Relaxed point defects in HgZn3S4 (I-42m)

Each is one defect in a periodic cell, named by the atoms that it adds and removes. Nearby atoms may have rearranged, and its site needn't be the most stable one. Unless it was free, the lattice is the bulk crystal's, which may come from another functional.

One S vacancy (Hg6S23Zn18, charge +2), relaxed in r2SCAN+rVV10:
47
Lattice="2.7511 -8.2532 -5.4749 2.7511 8.2532 -5.4749 8.2532 -2.7511 5.4749" pbc="T T T"
Zn 5.522 -2.765 -8.263
Zn 8.559 -0.379 -7.874
Zn 5.13 3.057 -7.884
S 4.18 -4.187 -6.964
S 6.761 -1.313 -6.914
S 4.21 1.248 -6.938
Zn 5.797 -5.201 -5.807
Hg 2.773 -2.649 -5.488
Zn 5.523 0.021 -5.469
Zn 5.511 5.478 -5.456
Hg 8.254 -2.807 -5.403
Zn 10.983 0.005 -5.448
Hg 8.249 2.743 -5.398
S 6.715 -4.288 -3.986
S 12.288 -4.214 -4.006
S 4.235 -1.254 -4.028
S 9.709 -1.278 -4.031
S 6.785 1.272 -4.013
S 4.238 4.201 -4.03
Zn 8.276 -5.538 -2.766
Zn 5.476 -2.725 -2.756
Zn 10.966 -2.742 -2.759
Zn 2.746 0.013 -2.769
Zn 8.258 0 -2.731
Zn 5.529 2.745 -2.739
S 9.517 -9.488 -1.457
S 9.51 -4.038 -1.489
S 1.517 -1.484 -1.461
S 6.974 -1.491 -1.484
S 4.064 1.425 -1.467
S 9.552 1.472 -1.46
S 6.962 -6.954 -1.446
S 4.056 -4.047 -1.446
S 6.973 4.048 -1.449
Hg 10.741 5.233 -0.303
Zn 8.255 -2.75 -0.031
Hg 5.602 0.01 -0.009
Hg 10.968 -0.001 0.033
Zn 8.26 2.746 -0.018
S 9.534 -6.924 1.397
S 6.99 -4.013 1.445
S 4.077 -1.473 1.403
S 9.524 -1.487 1.446
S 7.003 1.476 1.444
Zn 8.242 -5.494 2.711
Zn 5.511 -2.763 2.712
Zn 8.265 -0.019 2.705

One S vacancy (Hg6S23Zn18, charge -2), relaxed in r2SCAN+rVV10:
47
Lattice="2.7511 -8.2532 -5.4749 2.7511 8.2532 -5.4749 8.2532 -2.7511 5.4749" pbc="T T T"
Zn 5.205 2.745 -8.253
Zn 5.462 -2.776 -8.154
S 6.815 -1.134 -7.122
S 4.357 -4.424 -6.824
S 4.086 1.28 -6.832
Hg 2.842 -2.915 -5.553
Hg 8.118 -2.638 -5.595
Zn 5.52 -0.036 -5.545
Zn 5.642 -6.106 -5.101
Hg 3.026 -7.291 -4.52
S 6.8 -4.253 -4.1
S 12.374 -4.219 -4.057
S 4.221 -1.325 -4.077
S 9.731 -1.324 -4.062
S 6.796 1.26 -4.065
S 4.233 4.223 -4.028
Zn 5.658 -7.874 -3.369
Zn 5.488 -2.821 -2.806
Zn 11.044 -2.821 -2.794
Zn 8.281 -0.027 -2.781
Zn 5.523 2.744 -2.76
Zn 8.258 -5.501 -2.747
Zn 2.727 -0.1 -2.71
S 3.951 -4.137 -1.581
S 6.955 -7.001 -1.525
S 9.581 -4.086 -1.453
S 6.993 -1.539 -1.52
S 4.103 1.388 -1.537
S 9.505 1.481 -1.467
S 9.592 -9.613 -1.393
S 6.952 4.037 -1.441
S 1.352 -1.32 -1.316
Zn 8.253 -8.29 -0.077
Hg 5.507 -5.523 -0.073
Zn 2.686 -2.755 -0.126
Zn 8.275 -2.793 -0.039
Hg 5.551 -0.062 -0.008
Zn 8.276 2.798 0.034
Hg 10.907 0.046 0.109
S 9.386 -6.848 1.424
S 6.923 -4.018 1.405
S 4.059 -1.591 1.363
S 9.494 -1.521 1.473
S 6.999 1.446 1.455
Zn 8.239 -5.353 2.819
Zn 5.52 -2.721 2.779
Zn 8.244 -0.03 2.831

One S vacancy (Hg6S23Zn18, charge +1, atomic moments summing to 0.5 μB), relaxed in r2SCAN+rVV10:
47
Lattice="2.7511 -8.2532 -5.4749 2.7511 8.2532 -5.4749 8.2532 -2.7511 5.4749" pbc="T T T"
Zn 5.464 -2.749 -8.3
Zn 8.471 -0.338 -7.992
Zn 5.175 2.964 -8.004
S 4.159 -4.208 -6.994
S 6.751 -1.334 -6.927
S 4.188 1.24 -6.943
Zn 5.656 -5.343 -5.767
Zn 5.506 0.003 -5.485
Zn 10.987 -0.029 -5.502
Hg 8.234 -2.825 -5.409
Hg 8.244 2.737 -5.433
Hg 3.139 -7.856 -5.123
S 12.377 -4.13 -4.108
S 4.198 -1.274 -4.052
S 6.676 -4.329 -4.022
S 9.703 -1.296 -4.041
S 6.775 1.261 -4.029
S 4.239 4.213 -4.037
Zn 8.269 -5.556 -2.79
Zn 10.997 -2.805 -2.807
Zn 5.454 -2.743 -2.779
Zn 2.687 -0.054 -2.746
Zn 8.256 -0.009 -2.742
Zn 5.517 2.744 -2.747
S 6.935 -6.977 -1.488
S 4.028 -4.075 -1.482
S 9.505 -4.054 -1.508
S 6.95 -1.5 -1.501
S 4.045 1.4 -1.497
S 9.547 1.455 -1.466
S 6.965 4.032 -1.454
S 9.579 -9.579 -1.376
S 1.422 -1.416 -1.376
Hg 10.995 -5.462 -0.026
Zn 8.245 -2.761 -0.05
Zn 2.737 -2.748 -0.035
Hg 5.58 0.016 -0.004
Hg 10.966 -0.003 0.046
Zn 8.329 2.799 -0.025
S 9.476 -6.919 1.405
S 6.975 -4.033 1.421
S 4.1 -1.514 1.405
S 9.503 -1.497 1.438
S 7.024 1.488 1.413
Zn 8.188 -0.058 2.728
Zn 8.236 -5.438 2.774
Zn 5.567 -2.773 2.771

One S vacancy (Hg6S23Zn18, charge -1, atomic moments summing to 0.5 μB), relaxed in r2SCAN+rVV10:
47
Lattice="2.7511 -8.2532 -5.4749 2.7511 8.2532 -5.4749 8.2532 -2.7511 5.4749" pbc="T T T"
Zn 5.456 -2.736 -8.251
Zn 5.227 2.741 -8.281
S 6.795 -1.223 -7.015
S 4.27 -4.322 -6.923
S 4.121 1.265 -6.875
Zn 5.512 -5.757 -5.469
Hg 8.179 -2.749 -5.489
Zn 5.502 -0.002 -5.502
Hg 3.432 -7.281 -4.532
S 6.712 -4.326 -4.081
S 12.445 -4.105 -4.122
S 4.202 -1.311 -4.064
S 9.715 -1.309 -4.048
S 6.79 1.27 -4.045
S 4.237 4.224 -4.029
Zn 5.536 -8.277 -2.956
Zn 8.253 -5.552 -2.798
Zn 5.447 -2.823 -2.787
Zn 11.047 -2.828 -2.812
Zn 8.267 -0.015 -2.755
Zn 2.682 -0.106 -2.711
Zn 5.519 2.753 -2.749
S 6.912 -7.01 -1.553
S 3.941 -4.143 -1.564
S 9.533 -4.081 -1.512
S 6.958 -1.536 -1.524
S 4.079 1.382 -1.53
S 9.518 1.477 -1.457
S 6.963 4.041 -1.447
S 9.647 -9.628 -1.31
S 1.353 -1.333 -1.297
Zn 8.237 -8.299 -0.085
Hg 11.022 -5.576 -0.062
Zn 2.694 -2.759 -0.115
Zn 8.259 -2.792 -0.055
Hg 5.493 -5.5 -0.038
Hg 5.557 -0.022 -0.002
Zn 8.335 2.844 0.024
Hg 10.939 0.022 0.078
S 9.392 -6.872 1.402
S 6.945 -4.03 1.415
S 4.088 -1.571 1.38
S 9.495 -1.52 1.445
S 7.033 1.463 1.424
Zn 8.255 -5.38 2.83
Zn 5.578 -2.723 2.816
Zn 8.196 -0.074 2.787

One Hg vacancy (Hg5S24Zn18, charge -2), relaxed in r2SCAN+rVV10:
47
Lattice="2.7511 -8.2532 -5.4749 2.7511 8.2532 -5.4749 8.2532 -2.7511 5.4749" pbc="T T T"
Zn 5.434 -2.687 -8.288
S 4.239 -4.221 -6.949
S 6.787 -1.286 -6.93
S 4.223 1.289 -6.938
Hg 2.753 -2.798 -5.47
Hg 8.262 -2.751 -5.479
Zn 5.5 0.001 -5.492
Hg 2.758 2.756 -5.466
Zn 5.416 -5.593 -5.447
S 4.098 -6.925 -4.166
S 12.425 -4.096 -4.161
S 6.765 -4.246 -4.046
S 4.213 -1.272 -4.021
S 9.734 -1.288 -4.018
S 6.794 1.283 -4.034
S 4.232 4.235 -4.027
Zn 5.439 -8.197 -2.826
Zn 2.823 -5.577 -2.844
Zn 11.096 -2.821 -2.82
Zn 8.26 -5.507 -2.743
Zn 5.5 -2.76 -2.746
Zn 2.681 -0.069 -2.66
Zn 8.269 -0.002 -2.738
Zn 5.506 2.762 -2.74
S 6.972 -6.995 -1.47
S 4.014 -4.044 -1.475
S 9.556 -4.025 -1.467
S 4.037 1.466 -1.466
S 9.532 1.478 -1.453
S 6.989 4.023 -1.454
S 6.96 -1.463 -1.45
S 9.652 -9.658 -1.321
S 1.352 -1.351 -1.325
Zn 8.314 -8.324 -0.059
Zn 2.693 -2.688 -0.069
Hg 5.532 -5.478 -0.021
Zn 8.267 -2.748 -0.007
Hg 5.474 0.015 0.048
Zn 8.33 2.818 0.06
S 9.512 -6.978 1.463
S 6.985 -4.027 1.451
S 4.032 -1.497 1.461
S 9.538 -1.465 1.456
S 7.003 1.468 1.459
Zn 8.33 -5.443 2.816
Zn 5.571 -2.685 2.809
Zn 8.19 -0.067 2.831

One Zn vacancy (Hg6S24Zn17, charge -2), relaxed in r2SCAN+rVV10:
47
Lattice="2.7511 -8.2532 -5.4749 2.7511 8.2532 -5.4749 8.2532 -2.7511 5.4749" pbc="T T T"
Zn 5.501 -2.755 -8.228
S 4.3 1.288 -7.023
S 4.223 -4.208 -6.914
S 6.792 -1.291 -6.941
Hg 2.871 2.65 -5.583
Hg 8.24 -2.729 -5.452
Zn 5.45 0.024 -5.53
Hg 2.848 -8.153 -5.361
Zn 5.48 -5.552 -5.446
S 6.797 1.28 -4.053
S 4.223 4.225 -4.053
S 4.221 -6.703 -3.951
S 6.785 -4.214 -4.017
S 12.283 -4.215 -4.039
S 4.233 -1.28 -4.036
S 9.733 -1.301 -4.01
Zn 5.474 -8.207 -2.792
Zn 8.264 0.01 -2.751
Zn 5.51 2.75 -2.771
Zn 8.232 -5.503 -2.709
Zn 5.463 -2.762 -2.678
Zn 11.043 -2.751 -2.658
Zn 2.744 -0.016 -2.747
S 3.955 -4.036 -1.547
S 6.985 -1.458 -1.453
S 1.429 -1.448 -1.458
S 4.042 1.473 -1.466
S 6.965 4.035 -1.458
S 9.524 -9.537 -1.43
S 6.948 -6.974 -1.439
S 9.547 -4.064 -1.428
S 9.533 1.455 -1.432
Hg 5.4 -5.392 -0.109
Zn 2.791 -2.764 -0.075
Zn 8.262 -8.193 0.037
Zn 8.267 -2.753 -0.003
Hg 5.49 -0.011 0.01
Zn 8.262 2.753 -0.009
Hg 10.923 -5.61 0.148
S 6.968 -4.037 1.439
S 9.54 -1.443 1.446
S 9.528 -7.053 1.54
S 4.026 -1.48 1.457
S 6.968 1.478 1.457
Zn 8.265 -5.547 2.689
Zn 5.522 -2.75 2.734
Zn 8.251 0 2.766

One interstitial S atom (Hg6S25Zn18, charge -2), loosely relaxed in r2SCAN+rVV10:
49
Lattice="2.7511 -8.2532 -5.4749 2.7511 8.2532 -5.4749 8.2532 -2.7511 5.4749" pbc="T T T"
Hg 5.618 -0.012 -10.811
Zn 5.496 -2.766 -8.14
Zn 8.16 0.011 -8.086
S 4.17 -4.279 -6.96
S 4.225 1.293 -6.932
S 6.718 -1.293 -6.798
Zn 5.447 -5.516 -5.511
Hg 8.314 -2.764 -5.436
Zn 5.431 0.01 -5.421
Zn 5.424 5.475 -5.445
S 6.75 -4.265 -4.115
S 4.158 -1.361 -4.087
S 6.744 1.332 -4.055
S 12.351 -4.195 -3.968
S 9.783 -1.253 -4.044
S 4.152 4.178 -3.998
S 4.266 -6.717 -3.931
S 9.786 -6.388 -3.892
Zn 5.454 -2.806 -2.858
Zn 8.242 0.025 -2.828
Zn 2.773 -5.472 -2.687
Zn 8.204 -5.365 -2.682
Zn 10.997 -2.751 -2.726
Zn 2.816 -0.135 -2.705
Zn 5.566 2.836 -2.738
Zn 10.997 2.618 -2.648
S 7.043 -1.598 -1.885
S 4.012 1.519 -1.518
S 7.041 4.123 -1.501
S 7.009 -6.982 -1.446
S 4.039 -4.005 -1.412
S 9.479 -3.904 -1.373
S 1.44 -1.511 -1.427
S 9.484 1.399 -1.375
S 9.62 -9.568 -1.203
Hg 10.918 -5.517 -0.151
Hg 5.355 0.207 -0.11
Zn 8.313 -8.217 0.042
Hg 5.551 -5.482 -0.008
Zn 8.106 -2.627 0.037
Zn 8.269 2.86 -0.009
Hg 10.957 -0.085 0.064
S 6.708 -1.194 1.158
S 9.592 -6.961 1.5
S 7.035 -4.25 1.529
S 9.705 -1.574 1.562
S 3.664 -1.507 1.579
Zn 5.548 -2.573 2.63
Zn 8.092 -0.027 2.639

One interstitial S atom (Hg6S25Zn18, charge -1, atomic moments summing to 0.7 μB), loosely relaxed in r2SCAN+rVV10:
49
Lattice="2.7511 -8.2532 -5.4749 2.7511 8.2532 -5.4749 8.2532 -2.7511 5.4749" pbc="T T T"
Zn 5.472 -2.743 -8.163
Zn 8.105 0.057 -8.074
Zn 5.485 2.753 -8.139
S 4.145 -4.277 -7.022
S 4.209 1.27 -6.888
S 6.707 -1.294 -6.811
Hg 2.769 -8.191 -5.473
Zn 5.395 -5.454 -5.499
Hg 2.771 -2.863 -5.498
Hg 8.307 -2.788 -5.471
Zn 5.442 -0.009 -5.395
Hg 2.734 2.7 -5.393
Hg 8.239 2.751 -5.403
Zn 5.458 5.512 -5.405
S 6.725 -4.227 -4.084
S 4.193 -6.722 -3.979
S 12.343 -4.169 -4.021
S 4.189 -1.35 -4
S 9.763 -1.267 -4.048
S 6.737 1.281 -3.97
S 4.179 4.219 -3.985
S 9.703 -6.409 -3.911
Zn 5.443 -2.802 -2.745
Zn 11.013 -2.749 -2.739
Zn 8.263 0.01 -2.749
Zn 5.56 2.851 -2.716
Zn 8.169 -5.339 -2.632
Zn 2.815 -0.133 -2.639
Zn 11.009 2.604 -2.628
S 7.239 -1.787 -1.815
S 3.952 1.592 -1.524
S 7.055 4.145 -1.533
S 9.545 -9.5 -1.426
S 6.946 -6.936 -1.423
S 4.013 -4.028 -1.375
S 9.626 -4.034 -1.364
S 1.435 -1.516 -1.398
S 9.487 1.406 -1.345
Zn 8.26 -8.235 -0.012
Hg 5.211 0.402 0.045
Zn 8.239 2.871 -0.014
Zn 8.378 -2.871 0.143
S 6.796 -1.209 0.745
S 9.547 -7.012 1.493
S 7.045 -4.236 1.55
S 9.729 -1.582 1.575
S 3.74 -1.391 1.569
Zn 5.581 -2.553 2.491
Zn 8.099 -0.025 2.495

One interstitial Hg atom (Hg7S24Zn18, charge +2), loosely relaxed in r2SCAN+rVV10:
49
Lattice="2.7511 -8.2532 -5.4749 2.7511 8.2532 -5.4749 8.2532 -2.7511 5.4749" pbc="T T T"
Hg 5.497 -0.054 -10.837
Zn 5.499 -2.743 -8.16
Zn 5.481 2.732 -8.171
Zn 8.132 0.009 -8.038
S 4.227 1.275 -6.879
S 4.305 -4.193 -6.779
S 6.726 -1.306 -6.813
Hg 2.791 2.769 -5.476
Hg 2.728 -2.78 -5.422
Hg 8.259 -2.713 -5.42
Zn 5.464 0.004 -5.41
Hg 8.243 2.795 -5.437
Zn 5.489 -5.521 -5.311
S 4.209 4.311 -4.058
S 4.207 -6.82 -3.95
S 6.865 -4.281 -3.996
S 12.257 -4.242 -3.956
S 4.193 -1.281 -3.963
S 9.797 -1.304 -4.038
S 6.79 1.295 -4.002
S 9.91 -6.606 -3.761
Zn 5.473 -2.887 -2.828
Zn 2.6 0.001 -2.82
Zn 8.385 0.03 -2.828
Zn 5.522 2.881 -2.836
Zn 11.012 -2.743 -2.671
Zn 11.003 2.737 -2.725
Zn 8.253 5.376 -2.582
Zn 8.256 -5.374 -2.522
S 7.125 -1.634 -1.601
S 3.859 1.641 -1.588
S 1.428 -1.431 -1.458
S 9.563 -9.574 -1.402
S 6.967 -6.97 -1.384
S 4.04 -4.047 -1.447
Hg 5.473 -0.017 -1.359
S 9.539 1.464 -1.439
S 6.918 3.974 -1.36
S 9.564 -3.952 -1.304
Zn 2.717 -2.747 -0.113
Zn 8.305 -8.256 0.019
Zn 8.303 2.755 -0.015
Zn 8.244 -2.739 0.144
S 9.542 -6.981 1.493
S 6.944 -4.031 1.508
S 9.486 -1.357 1.454
Hg 5.533 -0.003 1.473
S 3.877 -1.617 1.624
Zn 8.387 -0.001 2.96

One interstitial Hg atom (Hg7S24Zn18, charge +1, atomic moments summing to 0.7 μB), relaxed in r2SCAN+rVV10:
49
Lattice="2.7511 -8.2532 -5.4749 2.7511 8.2532 -5.4749 8.2532 -2.7511 5.4749" pbc="T T T"
Hg 5.516 -0.028 -10.826
Zn 5.486 2.752 -8.155
Zn 5.505 -2.748 -8.149
Zn 8.15 0.012 -8.017
S 4.223 1.283 -6.876
S 4.305 -4.193 -6.77
S 6.723 -1.304 -6.792
Hg 2.769 2.762 -5.451
Zn 5.525 -5.57 -5.373
Hg 8.264 -2.731 -5.406
Zn 5.46 0.011 -5.401
Hg 8.244 2.794 -5.424
S 9.814 -1.296 -4.05
S 4.196 4.311 -4.073
S 6.853 -4.318 -4.023
S 12.286 -4.224 -3.954
S 4.187 -1.281 -3.965
S 6.781 1.304 -3.992
S 4.23 -6.799 -3.932
S 9.953 -6.569 -3.664
Zn 5.48 -2.894 -2.841
Zn 2.584 0.006 -2.837
Zn 8.38 0.029 -2.829
Zn 5.503 2.884 -2.816
Zn 11.01 -2.744 -2.674
Zn 11.001 2.75 -2.707
Zn 8.254 5.368 -2.552
Zn 8.254 -5.385 -2.538
S 7.198 -1.704 -1.747
S 3.781 1.701 -1.723
S 9.571 -9.571 -1.397
S 6.975 -6.96 -1.371
S 4.04 -4.021 -1.427
S 1.444 -1.428 -1.443
S 9.534 1.464 -1.435
S 9.56 -3.952 -1.309
Hg 5.425 -0.065 -1.33
S 6.927 3.941 -1.331
Zn 8.319 -8.247 0.017
Hg 10.982 -5.522 0.01
Zn 2.756 -2.696 -0.047
Zn 8.296 2.716 0.041
Zn 8.191 -2.709 0.076
Hg 5.557 -0.013 1.33
S 9.438 -1.373 1.428
S 9.544 -6.965 1.504
S 6.95 -4.015 1.509
S 3.833 -1.669 1.766
Zn 8.385 0 2.955

One interstitial Zn atom (Hg6S24Zn19, charge +2), relaxed in r2SCAN+rVV10:
49
Lattice="2.7511 -8.2532 -5.4749 2.7511 8.2532 -5.4749 8.2532 -2.7511 5.4749" pbc="T T T"
Zn 5.513 -2.781 -8.246
Zn 8.138 0.012 -8.191
Zn 5.493 2.73 -8.216
S 4.246 -4.197 -6.92
S 6.767 -1.319 -6.944
S 4.241 1.26 -6.949
Zn 5.5 -5.494 -5.487
Hg 2.771 -2.75 -5.45
Hg 8.261 -2.742 -5.495
Zn 5.501 -0.027 -5.51
Hg 2.814 2.743 -5.491
Zn 11.021 -0.009 -5.39
Hg 8.085 2.885 -5.305
Hg 2.889 8.043 -5.296
S 4.215 -6.769 -4.052
S 6.789 -4.223 -4.067
S 4.264 4.242 -4.059
S 12.232 -4.279 -4.028
S 4.248 -1.285 -4.029
S 9.729 -1.318 -4.04
S 6.783 1.222 -4.029
Zn 8.262 -8.275 -2.898
Zn 5.524 -2.767 -2.787
Zn 2.76 -0.018 -2.791
Zn 8.292 -0.027 -2.767
Zn 5.504 2.735 -2.791
Zn 8.26 -5.365 -2.737
Zn 11.016 -2.747 -2.742
Zn 11.005 2.7 -2.729
Zn 8.283 5.357 -2.725
S 4.063 -4.046 -1.504
S 1.475 -1.471 -1.499
S 7.037 -1.544 -1.498
S 9.544 1.424 -1.463
S 3.981 1.509 -1.51
S 6.945 3.988 -1.464
S 9.569 -9.564 -1.446
S 6.976 -6.958 -1.449
S 9.578 -4.025 -1.439
Hg 5.532 0.007 -0.392
Zn 2.729 -2.801 -0.11
Zn 8.291 2.746 -0.09
Zn 8.295 -2.766 0.002
S 7.024 -4.063 1.436
S 4.066 -1.46 1.445
S 9.575 -1.472 1.411
S 9.562 -6.969 1.456
S 6.957 1.432 1.459
Zn 8.415 -0.02 2.742

S in place of one Hg atom (Hg5S25Zn18, charge +2), loosely relaxed in r2SCAN+rVV10:
48
Lattice="2.7511 -8.2532 -5.4749 2.7511 8.2532 -5.4749 8.2532 -2.7511 5.4749" pbc="T T T"
S 5.516 -0.01 -10.869
Zn 5.63 -2.776 -8.176
Zn 8.342 -0.202 -8.128
Zn 5.309 2.811 -8.138
S 4.192 -4.154 -6.979
S 6.78 -1.285 -6.869
S 4.19 1.27 -6.891
Zn 5.49 -5.473 -5.632
Hg 8.208 -2.848 -5.396
Zn 5.489 0.012 -5.433
Hg 8.253 2.752 -5.426
S 3.964 -7.064 -4.204
S 12.48 -4.053 -4.118
S 9.689 -1.272 -4.07
S 6.661 -4.318 -4.029
S 4.198 -1.279 -4.008
S 6.79 1.276 -4.01
S 4.258 4.206 -4.028
Zn 8.245 -5.507 -2.778
Zn 5.478 -2.754 -2.748
Zn 10.953 -2.641 -2.722
Zn 2.753 0.019 -2.735
Zn 8.252 -0.008 -2.734
Zn 5.532 2.743 -2.729
S 6.912 -6.952 -1.52
S 4.025 -4.096 -1.504
S 9.539 -4.028 -1.525
S 6.967 -1.493 -1.476
S 4.051 1.451 -1.452
S 9.575 1.452 -1.462
S 6.975 4.068 -1.451
S 9.495 -9.441 -1.432
S 1.52 -1.496 -1.376
Zn 8.296 2.774 -0.098
Zn 8.176 -8.183 -0.011
Hg 10.989 -5.433 -0.007
Zn 2.833 -2.81 0.023
Zn 8.26 -2.761 -0.036
Hg 5.609 0.045 0.001
Hg 10.963 -0.001 0.078
S 9.511 -6.927 1.415
S 6.996 -4.024 1.448
S 4.114 -1.474 1.413
S 7.059 1.559 1.437
S 9.504 -1.495 1.469
Zn 8.249 -5.478 2.744
Zn 8.261 0.017 2.717
Zn 5.545 -2.751 2.75

S in place of one Hg atom (Hg5S25Zn18, charge +1, atomic moments summing to 0.7 μB), relaxed in r2SCAN+rVV10:
48
Lattice="2.7511 -8.2532 -5.4749 2.7511 8.2532 -5.4749 8.2532 -2.7511 5.4749" pbc="T T T"
S 5.547 -0.081 -10.551
Zn 8.312 -0.133 -8.178
Zn 5.351 2.806 -8.179
Zn 5.619 -2.797 -8.136
S 4.19 -4.195 -6.956
S 6.819 -1.303 -6.863
S 4.19 1.31 -6.873
Zn 5.469 -5.515 -5.586
Zn 5.506 0.008 -5.477
Hg 8.25 2.74 -5.474
Hg 8.227 -2.846 -5.373
Hg 2.713 2.796 -5.389
S 9.702 -1.271 -4.057
S 4.022 -6.982 -3.999
S 6.677 -4.329 -4.02
S 12.44 -4.071 -3.965
S 4.225 -1.275 -4.044
S 6.78 1.284 -4.024
S 4.265 4.247 -4.036
Zn 8.261 -5.52 -2.763
Zn 5.481 -2.749 -2.755
Zn 2.75 0.002 -2.754
Zn 10.944 -2.628 -2.671
Zn 8.25 0.01 -2.743
Zn 5.512 2.753 -2.741
S 9.52 -9.503 -1.522
S 6.938 -6.973 -1.51
S 4.028 -4.083 -1.508
S 9.537 -4.034 -1.493
S 1.511 -1.503 -1.524
S 6.965 -1.476 -1.48
S 4.039 1.455 -1.458
S 9.572 1.476 -1.476
S 6.968 4.085 -1.473
Zn 8.232 -8.288 -0.089
Zn 2.769 -2.749 -0.075
Zn 8.301 2.808 -0.115
Hg 10.987 -5.474 0.029
Zn 8.248 -2.752 -0.03
Hg 5.583 0.048 0.017
S 9.482 -6.984 1.383
S 6.965 -4.03 1.414
S 4.055 -1.465 1.369
S 9.518 -1.479 1.441
S 7.075 1.577 1.415
Zn 8.259 -5.477 2.698
Zn 5.522 -2.717 2.698
Zn 8.242 -0.001 2.713

S in place of one Zn atom (Hg6S25Zn17, charge +2), loosely relaxed in r2SCAN+rVV10:
48
Lattice="2.7511 -8.2532 -5.4749 2.7511 8.2532 -5.4749 8.2532 -2.7511 5.4749" pbc="T T T"
Zn 8.366 -0.143 -8.191
S 5.497 2.72 -8.166
Zn 5.475 -2.75 -8.146
S 4.206 -4.26 -6.916
S 6.795 -1.285 -6.917
S 4.348 1.489 -6.941
Hg 2.768 -8.242 -5.474
Zn 5.526 -5.507 -5.494
Zn 5.374 5.512 -5.453
Hg 8.259 -2.761 -5.444
Zn 5.625 -0.009 -5.436
Hg 8.435 2.551 -5.345
S 4.408 -6.956 -4.051
S 4.201 -1.249 -4.091
S 6.783 -4.244 -4.02
S 12.32 -4.213 -4.014
S 9.719 -1.239 -4.028
S 6.782 1.305 -3.974
S 4.214 4.226 -3.968
Zn 10.955 -2.771 -2.867
Zn 5.541 -2.693 -2.89
Zn 8.313 -5.478 -2.75
Zn 2.762 0.001 -2.746
Zn 8.228 -0.039 -2.704
Zn 5.492 2.756 -2.674
Zn 10.905 2.869 -2.711
Zn 8.234 5.494 -2.716
S 7.012 -6.984 -1.512
S 3.895 -4.252 -1.504
S 9.581 -3.989 -1.467
S 1.473 -1.469 -1.478
S 6.907 -1.5 -1.466
S 4.026 1.446 -1.453
S 9.494 1.492 -1.471
S 9.536 -9.557 -1.43
S 6.962 4.042 -1.43
Zn 8.24 -2.75 -0.056
Zn 8.255 -8.253 -0.022
Hg 11.008 -5.532 -0.036
Hg 5.519 0.037 0.026
Zn 8.244 2.778 0.013
Hg 10.789 0.214 0.198
S 9.351 -6.778 1.39
S 6.922 -3.973 1.405
S 4.068 -1.555 1.373
S 9.518 -1.51 1.435
S 7.004 1.467 1.458
Zn 8.238 -0.038 2.749

S in place of one Zn atom (Hg6S25Zn17, charge +1, atomic moments summing to 0.7 μB), relaxed in r2SCAN+rVV10:
48
Lattice="2.7511 -8.2532 -5.4749 2.7511 8.2532 -5.4749 8.2532 -2.7511 5.4749" pbc="T T T"
Zn 5.487 -2.696 -8.178
S 5.545 2.617 -7.831
S 4.226 -4.215 -6.961
S 6.801 -1.24 -6.936
S 4.233 1.409 -6.704
Zn 5.55 -5.5 -5.57
Hg 8.245 -2.727 -5.455
Zn 5.388 5.533 -5.459
Zn 5.595 -0.056 -5.396
Hg 8.47 2.552 -5.352
S 4.396 -6.924 -4.226
S 6.781 -4.24 -4.045
S 12.309 -4.172 -4.028
S 4.205 -1.317 -4.045
S 9.718 -1.235 -4.029
S 6.809 1.279 -3.983
S 4.218 4.254 -3.963
Zn 5.538 -8.302 -2.824
Zn 8.315 -5.454 -2.757
Zn 5.538 -2.752 -2.831
Zn 10.985 -2.722 -2.825
Zn 2.765 -0.013 -2.743
Zn 8.23 -0.043 -2.691
Zn 5.532 2.765 -2.728
Zn 8.233 5.502 -2.747
S 6.979 -6.974 -1.576
S 9.509 -9.535 -1.482
S 9.596 -3.978 -1.469
S 1.464 -1.503 -1.514
S 4.07 1.456 -1.515
S 9.492 1.497 -1.461
S 6.914 -1.515 -1.443
S 6.961 4.06 -1.44
S 3.943 -4.231 -1.308
Zn 8.213 -8.244 -0.078
Hg 10.988 -5.579 -0.006
Zn 8.254 -2.766 -0.033
Hg 5.492 0.043 0.019
Zn 8.241 2.797 0.013
Hg 10.788 0.213 0.219
S 9.357 -6.86 1.311
S 6.945 -3.99 1.432
S 4.055 -1.528 1.38
S 6.993 1.477 1.443
S 9.51 -1.51 1.461
Zn 8.205 -5.482 2.697
Zn 8.243 -0.008 2.742
Hg 8.252 -2.725 5.411

Hg in place of one S atom (Hg7S23Zn18, charge +1, atomic moments summing to 0.6 μB), loosely relaxed in r2SCAN+rVV10:
48
Lattice="2.7511 -8.2532 -5.4749 2.7511 8.2532 -5.4749 8.2532 -2.7511 5.4749" pbc="T T T"
Zn 5.464 -2.741 -8.293
Zn 8.533 -0.289 -7.892
Zn 5.192 3.02 -7.894
S 4.161 -4.202 -6.989
S 6.763 -1.329 -6.92
S 4.184 1.255 -6.912
Zn 5.738 -5.273 -5.813
Zn 5.511 -0.001 -5.484
Hg 8.234 2.725 -5.474
Zn 5.428 5.549 -5.466
Hg 2.866 -8.084 -5.443
Hg 8.301 -2.778 -5.433
Zn 11.062 -0.053 -5.447
S 12.292 -4.205 -4.083
S 6.741 -4.264 -4.04
S 4.212 -1.27 -4.047
S 9.733 -1.286 -4.016
S 6.789 1.256 -4.04
S 4.215 4.203 -4.029
Hg 4.419 -6.618 -3.725
Zn 8.273 -5.545 -2.78
Zn 11.009 -2.797 -2.781
Zn 5.465 -2.737 -2.777
Zn 2.69 -0.052 -2.756
Zn 5.518 2.728 -2.771
Zn 8.255 -0.01 -2.739
S 9.47 -9.546 -1.508
S 9.512 -4.049 -1.496
S 1.43 -1.507 -1.492
S 6.955 -1.495 -1.497
S 4.055 1.397 -1.508
S 9.531 1.461 -1.473
S 6.953 4.024 -1.479
S 7.04 -6.963 -1.386
S 4.035 -3.985 -1.399
Hg 11.005 -5.449 -0.019
Zn 8.238 -2.766 -0.046
Hg 5.563 -0.01 0.004
Hg 10.929 0.006 0.05
Zn 8.266 2.764 -0.034
S 9.542 -6.944 1.423
S 6.961 -4.041 1.403
S 4.041 -1.476 1.417
S 9.496 -1.503 1.441
S 6.99 1.47 1.416
Zn 8.209 -5.491 2.703
Zn 5.508 -2.795 2.7
Zn 8.197 -0.049 2.717
